Relaxed structures: Ra2ZnBi2

One point defect at a time was put into Ra2ZnBi2: Bi vacancy; Ra vacancy; Zn interstitial. The perfect cell has 30 atoms. Its lattice was held, and the atoms relaxed.

Ra2ZnBi2 (C2/c), relaxed in r2SCAN:
{"group": "C2/c", "cell": {"a": 10.486, "b": 14.838, "c": 7.287, "beta": 134.02}, "sites": [["Bi", "8f", 0.2013, 0.1099, 0.2013], ["Ra", "8f", 0.2041, 0.3642, 0.2038], ["Zn", "4e", 0, 0.0002, 0.25]]}

Ra2ZnBi2 (C2/c), relaxed in PBEsol:
{"group": "C2/c", "cell": {"a": 10.33, "b": 14.625, "c": 7.179, "beta": 134.03}, "sites": [["Bi", "8f", 0.2023, 0.111, 0.2023], ["Ra", "8f", 0.2043, 0.3646, 0.204], ["Zn", "4e", 0, 0.0002, 0.25]]}

A neutral Bi vacancy in Ra2ZnBi2 (C2/c), 30-atom cell, relaxed in r2SCAN:
29
Lattice="-3.7701 7.4188 -3.6437 -3.7701 -7.4188 -3.6437 -7.5403 0 14.5748" pbc="T T T"
Zn -7.37 0.166 -5.162
Ra -5.387 -2.075 -3.638
Zn -7.446 0.051 -2.032
Ra -6.06 -5.481 0.008
Bi -5.996 -1.703 -0.013
Bi -9.053 1.655 -0.04
Bi -1.531 1.692 0.012
Ra -5.359 1.977 0.044
Bi -5.369 5.674 -0.018
Ra -2.216 -1.853 0.072
Zn -7.546 -0.045 1.769
Ra -5.333 -2.049 3.648
Bi -9.084 -1.627 3.619
Bi -6.038 1.611 3.638
Ra -9.75 2.005 3.615
Ra -5.98 5.404 3.585
Zn -7.559 -0.025 5.456
Ra -12.886 2.006 7.237
Bi -9.775 -5.795 7.293
Ra -9.782 -2.011 7.285
Bi -13.557 -1.654 7.285
Bi -6.043 -1.638 7.295
Bi -9.087 1.63 7.297
Ra -5.32 2.016 7.263
Ra -9.096 5.393 7.277
Zn -7.547 -0.023 9.097
Ra -9.617 2.068 10.932
Bi -9.116 -1.586 10.975
Zn -7.529 -0.006 12.799

A neutral Bi vacancy in Ra2ZnBi2 (C2/c), 30-atom cell, relaxed in PBEsol:
29
Lattice="-3.7138 7.3124 -3.5897 -3.7138 -7.3124 -3.5897 -7.4276 0 14.3587" pbc="T T T"
Zn -7.276 0.132 -5.079
Ra -5.279 -2.062 -3.583
Zn -7.338 0.047 -2.029
Bi -8.888 1.665 -0.078
Ra -6.001 -5.404 0.005
Bi -5.928 -1.687 -0.044
Ra -5.262 1.939 0.029
Bi -5.291 5.572 -0.02
Ra -2.187 -1.865 0.068
Bi -1.477 1.657 0.053
Zn -7.435 -0.036 1.734
Ra -5.906 5.341 3.528
Ra -5.26 -1.995 3.585
Bi -8.953 -1.619 3.56
Bi -5.951 1.617 3.574
Ra -9.604 1.966 3.551
Zn -7.45 -0.016 5.379
Ra -12.676 1.982 7.142
Bi -9.623 -5.688 7.194
Ra -9.632 -1.968 7.18
Bi -13.361 -1.634 7.219
Bi -5.951 -1.639 7.184
Bi -8.953 1.642 7.192
Ra -5.243 1.98 7.156
Ra -8.962 5.333 7.178
Zn -7.433 -0.013 8.967
Bi -8.976 -1.576 10.821
Ra -9.489 2.024 10.786
Zn -7.412 -0.002 12.619

A neutral Ra vacancy in Ra2ZnBi2 (C2/c), 30-atom cell, relaxed in r2SCAN:
29
Lattice="-3.7701 7.4188 -3.6437 -3.7701 -7.4188 -3.6437 -7.5403 0 14.5748" pbc="T T T"
Zn -7.691 -0.269 -5.557
Bi -6.02 1.514 -3.697
Ra -5.226 -2.057 -3.538
Zn -7.513 0.001 -1.823
Ra -5.302 2.07 -0.087
Ra -5.881 -5.356 -0.022
Ra -9.78 -1.97 0.004
Bi -6.068 -1.571 0.012
Bi -1.592 1.528 0.036
Bi -9.046 1.699 -0.02
Bi -5.26 5.793 0.08
Zn -7.542 0.056 1.779
Ra -5.214 -1.938 3.532
Ra -9.058 -5.285 3.606
Bi -9.037 -1.523 3.627
Bi -5.987 1.68 3.588
Ra -9.761 2.121 3.625
Zn -7.5 0.081 5.435
Bi -9.704 -5.68 7.189
Bi -5.974 -1.524 7.247
Ra -9.72 -1.976 7.262
Bi -13.496 -1.725 7.346
Bi -9.039 1.691 7.27
Ra -12.967 1.954 7.27
Ra -9.115 5.51 7.346
Zn -7.487 0.078 9.112
Bi -8.999 -1.655 10.84
Ra -9.704 1.964 10.983
Zn -8.071 -0.619 13.225

A neutral Ra vacancy in Ra2ZnBi2 (C2/c), 30-atom cell, relaxed in PBEsol:
29
Lattice="-3.7138 7.3124 -3.5897 -3.7138 -7.3124 -3.5897 -7.4276 0 14.3587" pbc="T T T"
Zn -7.582 -0.237 -5.505
Bi -5.955 1.532 -3.626
Ra -5.165 -1.994 -3.505
Zn -7.42 -0.001 -1.786
Ra -5.232 2.026 -0.069
Ra -5.812 -5.29 -0.023
Ra -9.619 -1.969 -0.002
Bi -5.948 -1.566 0.011
Bi -1.554 1.573 0.018
Bi -8.941 1.665 0.003
Bi -5.194 5.698 0.062
Zn -7.43 0.028 1.76
Ra -5.147 -1.934 3.489
Ra -8.945 -5.266 3.598
Bi -8.913 -1.56 3.587
Bi -5.904 1.648 3.553
Ra -9.632 2.035 3.586
Zn -7.395 0.044 5.361
Bi -5.878 -1.555 7.142
Bi -9.654 -5.698 7.214
Ra -9.58 -1.987 7.173
Bi -13.255 -1.649 7.208
Bi -8.919 1.651 7.163
Ra -12.748 1.976 7.229
Ra -8.967 5.367 7.202
Zn -7.421 0.024 8.969
Bi -8.883 -1.609 10.713
Ra -9.619 1.973 10.796
Zn -7.638 -0.256 12.782

A neutral Zn interstitial in Ra2ZnBi2 (C2/c), 30-atom cell, relaxed in r2SCAN:
{"group": "C2", "cell": {"a": 10.486, "b": 14.838, "c": 16.41, "beta": 106.67}, "sites": [["Bi", "4c", 0.051, 0.6936, 0.1495], ["Bi", "4c", 0.0516, 0.9753, 0.6522], ["Bi", "4c", 0.1119, 0.4741, 0.6824], ["Bi", "4c", 0.115, 0.1931, 0.1823], ["Bi", "4c", 0.2182, 0.4745, 0.9843], ["Bi", "4c", 0.2207, 0.19, 0.4858], ["Ra", "4c", 0.0525, 0.9483, 0.1507], ["Ra", "4c", 0.0541, 0.7244, 0.6579], ["Ra", "4c", 0.1126, 0.4479, 0.1814], ["Ra", "4c", 0.1135, 0.2187, 0.6821], ["Ra", "4c", 0.2194, 0.2202, 0.9847], ["Ra", "4c", 0.2286, 0.4399, 0.4856], ["Zn", "2a", 0, 0.5843, 0], ["Zn", "2b", 0, 0.0832, 0.5], ["Zn", "2b", 0, 0.5826, 0.5], ["Zn", "4c", 0.1672, 0.5831, 0.8341], ["Zn", "4c", 0.1699, 0.0835, 0.3339]]}

A neutral Zn interstitial in Ra2ZnBi2 (C2/c), 30-atom cell, relaxed in PBEsol:
{"group": "C2", "cell": {"a": 10.33, "b": 14.625, "c": 16.166, "beta": 106.67}, "sites": [["Bi", "4c", 0.0521, 0.6946, 0.1499], ["Bi", "4c", 0.0528, 0.975, 0.6529], ["Bi", "4c", 0.1091, 0.4738, 0.6804], ["Bi", "4c", 0.1142, 0.194, 0.182], ["Bi", "4c", 0.2191, 0.4737, 0.9846], ["Bi", "4c", 0.2236, 0.1898, 0.4868], ["Ra", "4c", 0.053, 0.9486, 0.151], ["Ra", "4c", 0.0543, 0.7248, 0.6582], ["Ra", "4c", 0.1125, 0.4481, 0.1811], ["Ra", "4c", 0.1129, 0.2187, 0.6817], ["Ra", "4c", 0.2195, 0.22, 0.9848], ["Ra", "4c", 0.2297, 0.4391, 0.4862], ["Zn", "2a", 0, 0.5844, 0], ["Zn", "2b", 0, 0.0827, 0.5], ["Zn", "2b", 0, 0.5822, 0.5], ["Zn", "4c", 0.1666, 0.5833, 0.8337], ["Zn", "4c", 0.1703, 0.0836, 0.3339]]}
